Relaxed point defects in LiNb2O5 (Cmcm)

Each is one defect in a periodic cell, named by the atoms that it adds and removes. Nearby atoms may have rearranged, and its site needn't be the most stable one. Unless it was free, the lattice is the bulk crystal's, which may come from another functional.

One O vacancy (Li10Nb20O49, net moment 1.5 μB), relaxed in r2SCAN:
79
Lattice="0 -9.9022 0 0 0 10.4271 -9.7004 4.9511 0" pbc="T T T"
O -3.923 -6.835 0.628
O -5.777 -1.883 0.628
O -1.896 -1.802 0.618
Nb 0 -1.158 0.608
O -7.805 3.15 0.618
Nb -1.853 -6.375 0.725
Nb -7.847 -1.424 0.725
Nb -5.823 -6.303 0.845
Nb -3.877 -1.352 0.845
O -1.63 -4.511 1.113
O -8.07 0.44 1.113
O -5.811 -4.514 1.25
O -3.89 0.437 1.25
O 0 -9.338 1.299
Li -1.684 -3.225 2.543
Li -8.017 1.726 2.543
O -1.891 -6.985 2.647
Li -5.863 -3.14 2.628
O -7.809 -2.034 2.647
Li -3.838 1.811 2.628
Li 0 -8.057 2.702
O -3.855 -2.044 2.658
O 0 -1.985 2.692
O -5.846 2.908 2.658
O 0 -9.385 4.134
O -5.847 -4.468 4.086
O -1.896 -4.464 4.054
O -7.805 0.487 4.054
O -3.854 0.483 4.086
Nb -5.825 -6.259 4.49
Nb -1.93 -6.256 4.453
Nb -7.771 -1.305 4.453
Nb -3.875 -1.308 4.49
Nb 0 -1.272 4.452
O -3.859 -6.748 4.683
O -5.841 -1.796 4.683
O 0 -6.724 4.761
O -1.904 -1.752 4.758
O -7.796 3.199 4.758
O -3.868 -3.06 5.79
O 0 -3.067 5.844
O -5.832 1.891 5.79
O -1.925 -7.995 5.877
O -7.775 -3.044 5.877
Nb -5.811 -3.54 6.037
Nb -1.931 -3.529 6.041
Nb -7.77 1.422 6.041
Nb -3.89 1.411 6.037
Nb 0 -8.446 6.184
O -5.796 -5.328 6.447
O -1.959 -5.319 6.422
O -7.742 -0.368 6.422
O -3.905 -0.377 6.447
O 0 -0.346 6.503
Li -1.894 -6.675 7.834
Li -7.806 -1.724 7.834
O -3.949 -7.802 7.89
O 0 -7.673 7.928
Li -5.849 -6.651 7.885
O -5.752 -2.851 7.89
O -1.981 -2.841 7.871
Li -3.851 -1.7 7.885
Li 0 -1.631 7.949
O -7.719 2.11 7.871
O -2.091 -5.38 9.24
O -7.609 -0.429 9.24
O -5.769 -5.376 9.333
O -3.931 -0.425 9.333
O 0 -0.357 9.394
Nb -5.793 -3.56 9.713
Nb -1.913 -3.625 9.72
Nb -7.787 1.326 9.72
Nb -3.907 1.392 9.713
O 0 -3.066 9.757
O -2.022 -8.115 9.904
O -7.679 -3.164 9.904
Nb 0 -8.095 10.039
O -3.816 -3.115 9.978
O -5.885 1.836 9.978
